Relaxed structures: Cmcm NiB(010) on Pnna GeAsSe(001)

13 cells of NiB(010) on 2 of GeAsSe(001), with [30-2] along [100]; the film is strained by −2.9% and −4.5% in the plane and +3.5% along its normal. The learned potential PET-MAD placed the film on the substrate, for up to three pairs of terminations. DFT then relaxed up to 6 Å on each side of the interface, with the rest of the substrate held and the rest of the film rigid, and the same atoms of each slab alone.

The interface (32 As, 78 B, 32 Ge, 78 Ni and 32 Se atoms), relaxed in r2SCAN+rVV10:
252
Lattice="10.1823 0 0 0 10.1889 0 0 0 46.08" pbc="T T F"
Se 4.739 1.583 6.531
Se 9.83 1.583 6.531
Se 2.9 8.609 6.529
Se 7.992 8.609 6.529
As 2.148 4.232 6.807
As 7.239 4.232 6.807
As 0.402 5.965 6.805
As 5.493 5.965 6.805
Ge 3.823 0 8.013
Ge 8.914 0 8.013
Ge 1.03 2.556 8.205
Ge 6.122 2.556 8.205
Ge 1.521 7.64 8.207
Ge 6.612 7.64 8.207
Ge 3.821 5.096 8.409
Ge 8.912 5.096 8.409
As 2.145 0.879 9.605
As 7.237 0.879 9.605
As 0.406 9.315 9.611
As 5.497 9.315 9.611
Se 4.718 3.491 9.885
Se 9.809 3.491 9.885
Se 2.925 6.698 9.884
Se 8.016 6.698 9.884
Se 2.181 3.502 12.508
Se 7.272 3.502 12.508
Se 0.365 6.687 12.508
Se 5.456 6.687 12.508
As 4.691 0.873 12.743
As 9.783 0.873 12.743
As 2.945 9.316 12.743
As 8.037 9.316 12.743
Ge 1.273 5.094 13.994
Ge 6.364 5.094 13.994
Ge 3.595 2.547 14.169
Ge 8.687 2.547 14.169
Ge 4.041 7.642 14.169
Ge 9.133 7.642 14.169
Ge 1.273 0 14.345
Ge 6.364 0 14.345
As 4.691 4.222 15.595
As 9.783 4.222 15.595
As 2.945 5.967 15.595
As 8.037 5.967 15.595
Se 2.181 1.592 15.83
Se 7.272 1.592 15.83
Se 0.365 8.597 15.83
Se 5.456 8.597 15.83
Se 4.726 1.592 18.429
Se 9.818 1.592 18.429
Se 2.91 8.597 18.429
Se 8.002 8.597 18.429
As 2.146 4.222 18.664
As 7.237 4.222 18.664
As 0.4 5.967 18.664
As 5.491 5.967 18.664
Ge 3.818 0 19.915
Ge 8.909 0 19.915
Ge 1.05 2.547 20.091
Ge 6.141 2.547 20.091
Ge 1.496 7.642 20.091
Ge 6.587 7.642 20.091
Ge 3.818 5.094 20.266
Ge 8.909 5.094 20.266
As 2.146 0.873 21.517
As 7.237 0.873 21.517
As 0.4 9.316 21.517
As 5.491 9.316 21.517
Se 4.726 3.502 21.752
Se 9.818 3.502 21.752
Se 2.91 6.687 21.752
Se 8.002 6.687 21.752
Se 7.319 3.739 24.226
As 9.726 0.859 24.33
Se 2.387 3.647 24.433
As 8.011 9.287 24.363
As 4.557 0.866 24.525
Se 0.492 6.726 24.472
Se 5.337 6.739 24.583
As 2.924 9.238 24.641
Ge 8.75 2.621 25.764
Ge 6.398 0.055 25.95
Ge 6.358 5.082 25.923
Ge 9.037 7.658 25.938
Ge 1.122 0.006 26.019
Ge 1.369 5.119 25.977
Ge 3.629 2.497 26.124
Ge 3.992 7.723 26.308
Se 7.213 1.793 27.395
As 9.783 4.146 27.421
Se 1.783 1.718 27.516
As 8.113 5.948 27.458
As 4.817 4.142 27.657
As 3.008 5.846 27.744
Se -0.001 8.843 27.687
Se 5.561 8.932 27.738
Ni 9.854 3.735 29.831
Ni 1.29 1.357 29.91
Ni 7.496 2.059 29.893
Ni 5.838 4.427 29.89
Ni 2.055 5.349 29.9
Ni 8.215 6.056 29.861
Ni 5.142 0.513 30.005
Ni 3.621 2.929 29.993
Ni 4.312 6.821 30.007
Ni 0.464 7.669 29.956
Ni 6.671 8.388 29.961
Ni 9.085 9.94 29.953
Ni 2.804 9.194 30.079
B 9.483 1.746 30.418
B 7.851 4.061 30.415
B 0.053 5.68 30.427
B 7.12 0.148 30.5
B 3.224 0.968 30.518
B 5.54 2.485 30.524
B 1.645 3.342 30.458
B 6.272 6.407 30.465
B 8.642 7.99 30.47
B 0.87 9.608 30.538
B 3.953 4.869 30.602
B 2.397 7.257 30.57
B 4.722 8.762 30.576
B 8.675 2.913 31.445
B 0.061 0.594 31.508
B 6.33 1.327 31.537
B 2.409 2.155 31.524
B 0.826 4.494 31.468
B 7.085 5.235 31.469
B 9.442 6.825 31.484
B 7.889 9.168 31.527
B 4.76 3.678 31.578
B 3.173 6.056 31.596
B 5.536 7.585 31.557
B 1.608 8.416 31.593
B 3.977 9.977 31.593
Ni 8.285 0.964 32.149
Ni 0.436 2.544 32.13
Ni 9.053 4.865 32.105
Ni 7.499 7.194 32.145
Ni 2.01 0.203 32.196
Ni 4.355 1.737 32.211
Ni 6.726 3.301 32.153
Ni 2.767 4.092 32.191
Ni 5.164 5.642 32.194
Ni 1.209 6.428 32.166
Ni 3.583 8.006 32.229
Ni 9.835 8.794 32.164
Ni 5.935 9.561 32.187
Ni 0.047 0.575 33.69
Ni 6.331 1.345 33.698
Ni 2.388 2.139 33.705
Ni 8.674 2.919 33.685
Ni 4.757 3.696 33.707
Ni 0.814 4.482 33.693
Ni 7.117 5.255 33.693
Ni 3.179 6.043 33.71
Ni 9.443 6.822 33.685
Ni 5.551 7.608 33.705
Ni 1.607 8.399 33.704
Ni 7.89 9.178 33.691
Ni 3.972 9.97 33.717
B 2.006 0.173 34.297
B 8.281 0.956 34.283
B 4.361 1.739 34.3
B 0.439 2.524 34.285
B 6.718 3.305 34.289
B 2.785 4.087 34.297
B 9.057 4.87 34.281
B 5.15 5.655 34.298
B 1.216 6.436 34.291
B 7.497 7.22 34.286
B 3.578 8.006 34.304
B 9.838 8.79 34.286
B 5.933 9.575 34.296
B 5.143 0.562 35.334
B 1.227 1.345 35.334
B 7.493 2.129 35.334
B 3.577 2.913 35.334
B 9.843 3.697 35.334
B 5.926 4.481 35.334
B 2.01 5.264 35.334
B 8.276 6.048 35.334
B 4.36 6.832 35.334
B 0.444 7.616 35.334
B 6.71 8.399 35.334
B 2.793 9.183 35.334
B 9.059 9.967 35.334
Ni 7.1 0.169 35.913
Ni 3.184 0.953 35.913
Ni 9.45 1.737 35.913
Ni 5.534 2.521 35.913
Ni 1.618 3.304 35.913
Ni 7.884 4.088 35.913
Ni 3.967 4.872 35.913
Ni 0.051 5.656 35.913
Ni 6.317 6.439 35.913
Ni 2.401 7.223 35.913
Ni 8.667 8.007 35.913
Ni 4.751 8.791 35.913
Ni 0.834 9.574 35.913
Ni 5.142 0.562 37.441
Ni 1.226 1.346 37.441
Ni 7.492 2.129 37.441
Ni 3.576 2.913 37.441
Ni 9.842 3.697 37.441
Ni 5.925 4.481 37.441
Ni 2.009 5.264 37.441
Ni 8.275 6.048 37.441
Ni 4.359 6.832 37.441
Ni 0.443 7.616 37.441
Ni 6.709 8.399 37.441
Ni 2.792 9.183 37.441
Ni 9.058 9.967 37.441
B 7.1 0.17 38.063
B 3.184 0.954 38.063
B 9.45 1.738 38.063
B 5.534 2.522 38.063
B 1.617 3.305 38.063
B 7.883 4.089 38.063
B 3.967 4.873 38.063
B 0.051 5.657 38.063
B 6.317 6.44 38.063
B 2.401 7.224 38.063
B 8.667 8.008 38.063
B 4.75 8.792 38.063
B 0.834 9.575 38.063
B 0.052 0.562 39.136
B 6.318 1.346 39.136
B 2.401 2.13 39.136
B 8.668 2.914 39.136
B 4.751 3.697 39.136
B 0.835 4.481 39.136
B 7.101 5.265 39.136
B 3.185 6.049 39.136
B 9.451 6.833 39.136
B 5.535 7.616 39.136
B 1.618 8.4 39.136
B 7.884 9.184 39.136
B 3.968 9.968 39.136
Ni 2.01 0.172 39.586
Ni 8.276 0.956 39.586
Ni 4.359 1.739 39.586
Ni 0.443 2.523 39.586
Ni 6.709 3.307 39.586
Ni 2.793 4.091 39.586
Ni 9.059 4.874 39.586
Ni 5.143 5.658 39.586
Ni 1.226 6.442 39.586
Ni 7.492 7.226 39.586
Ni 3.576 8.009 39.586
Ni 9.842 8.793 39.586
Ni 5.926 9.577 39.586

The strained slab of Cmcm NiB(010) alone (78 B and 78 Ni atoms), relaxed in r2SCAN+rVV10:
156
Lattice="10.1823 0 0 0 10.1889 0 0 0 23.04" pbc="T T F"
Ni 5.146 0.565 6.724
Ni 1.23 1.348 6.724
Ni 7.497 2.132 6.725
Ni 3.58 2.916 6.724
Ni 9.846 3.7 6.724
Ni 5.93 4.483 6.724
Ni 2.014 5.267 6.724
Ni 8.279 6.052 6.724
Ni 4.363 6.836 6.724
Ni 0.447 7.619 6.724
Ni 6.713 8.402 6.724
Ni 2.797 9.186 6.724
Ni 9.062 9.971 6.724
B 7.104 0.173 7.175
B 3.188 0.957 7.175
B 9.455 1.741 7.175
B 5.538 2.524 7.175
B 1.622 3.308 7.175
B 7.888 4.092 7.175
B 3.972 4.876 7.175
B 0.056 5.659 7.175
B 6.321 6.443 7.175
B 2.405 7.226 7.175
B 8.672 8.011 7.175
B 4.756 8.795 7.175
B 0.839 9.578 7.175
B 0.056 0.565 8.252
B 6.322 1.348 8.252
B 2.405 2.132 8.252
B 8.672 2.916 8.252
B 4.755 3.7 8.252
B 0.839 4.484 8.252
B 7.105 5.267 8.252
B 3.189 6.051 8.252
B 9.455 6.835 8.252
B 5.538 7.619 8.252
B 1.622 8.402 8.252
B 7.888 9.186 8.252
B 3.972 9.97 8.252
Ni 2.014 0.173 8.892
Ni 8.28 0.957 8.892
Ni 4.364 1.741 8.892
Ni 0.448 2.524 8.892
Ni 6.714 3.308 8.892
Ni 2.798 4.092 8.892
Ni 9.064 4.876 8.892
Ni 5.147 5.66 8.892
Ni 1.231 6.443 8.892
Ni 7.497 7.227 8.892
Ni 3.581 8.011 8.892
Ni 9.847 8.794 8.892
Ni 5.931 9.578 8.892
Ni 0.056 0.565 10.411
Ni 6.322 1.349 10.411
Ni 2.406 2.132 10.411
Ni 8.672 2.916 10.411
Ni 4.756 3.7 10.411
Ni 0.84 4.484 10.411
Ni 7.106 5.268 10.411
Ni 3.189 6.051 10.411
Ni 9.456 6.835 10.411
Ni 5.539 7.619 10.411
Ni 1.623 8.402 10.411
Ni 7.889 9.186 10.411
Ni 3.973 9.97 10.411
B 2.014 0.173 11
B 8.28 0.957 11
B 4.364 1.741 11
B 0.448 2.524 11
B 6.714 3.308 11
B 2.798 4.092 11
B 9.064 4.876 11
B 5.147 5.659 11
B 1.231 6.443 11
B 7.497 7.227 11
B 3.581 8.011 11
B 9.847 8.794 11
B 5.931 9.578 11
B 5.148 0.565 12.04
B 1.232 1.349 12.04
B 7.498 2.133 12.04
B 3.581 2.916 12.04
B 9.847 3.7 12.04
B 5.931 4.484 12.04
B 2.015 5.268 12.04
B 8.281 6.051 12.04
B 4.364 6.835 12.04
B 0.448 7.619 12.04
B 6.714 8.403 12.04
B 2.798 9.186 12.04
B 9.064 9.97 12.04
Ni 7.105 0.173 12.62
Ni 3.189 0.957 12.62
Ni 9.455 1.74 12.62
Ni 5.538 2.524 12.62
Ni 1.622 3.308 12.62
Ni 7.888 4.091 12.62
Ni 3.972 4.875 12.62
Ni 0.056 5.659 12.62
Ni 6.322 6.443 12.62
Ni 2.405 7.227 12.62
Ni 8.671 8.01 12.62
Ni 4.755 8.794 12.62
Ni 0.839 9.578 12.62
Ni 5.147 0.565 14.148
Ni 1.23 1.349 14.148
Ni 7.497 2.133 14.148
Ni 3.58 2.917 14.148
Ni 9.846 3.7 14.148
Ni 5.93 4.484 14.148
Ni 2.014 5.268 14.148
Ni 8.28 6.051 14.148
Ni 4.363 6.835 14.148
Ni 0.447 7.619 14.148
Ni 6.713 8.403 14.148
Ni 2.797 9.187 14.148
Ni 9.063 9.97 14.148
B 7.105 0.174 14.77
B 3.188 0.957 14.77
B 9.454 1.741 14.77
B 5.538 2.525 14.77
B 1.622 3.309 14.77
B 7.888 4.093 14.77
B 3.972 4.876 14.77
B 0.055 5.66 14.77
B 6.321 6.444 14.77
B 2.405 7.228 14.77
B 8.671 8.011 14.77
B 4.755 8.795 14.77
B 0.839 9.579 14.77
B 0.056 0.566 15.843
B 6.322 1.35 15.843
B 2.406 2.133 15.843
B 8.672 2.917 15.843
B 4.756 3.701 15.843
B 0.84 4.485 15.843
B 7.106 5.268 15.843
B 3.189 6.052 15.843
B 9.455 6.836 15.843
B 5.539 7.62 15.843
B 1.623 8.403 15.843
B 7.889 9.187 15.843
B 3.973 9.971 15.843
Ni 2.014 0.175 16.293
Ni 8.28 0.959 16.293
Ni 4.364 1.743 16.293
Ni 0.448 2.526 16.293
Ni 6.714 3.31 16.293
Ni 2.798 4.094 16.293
Ni 9.064 4.878 16.293
Ni 5.147 5.662 16.293
Ni 1.231 6.445 16.293
Ni 7.497 7.229 16.293
Ni 3.581 8.013 16.293
Ni 9.847 8.797 16.293
Ni 5.931 9.58 16.293
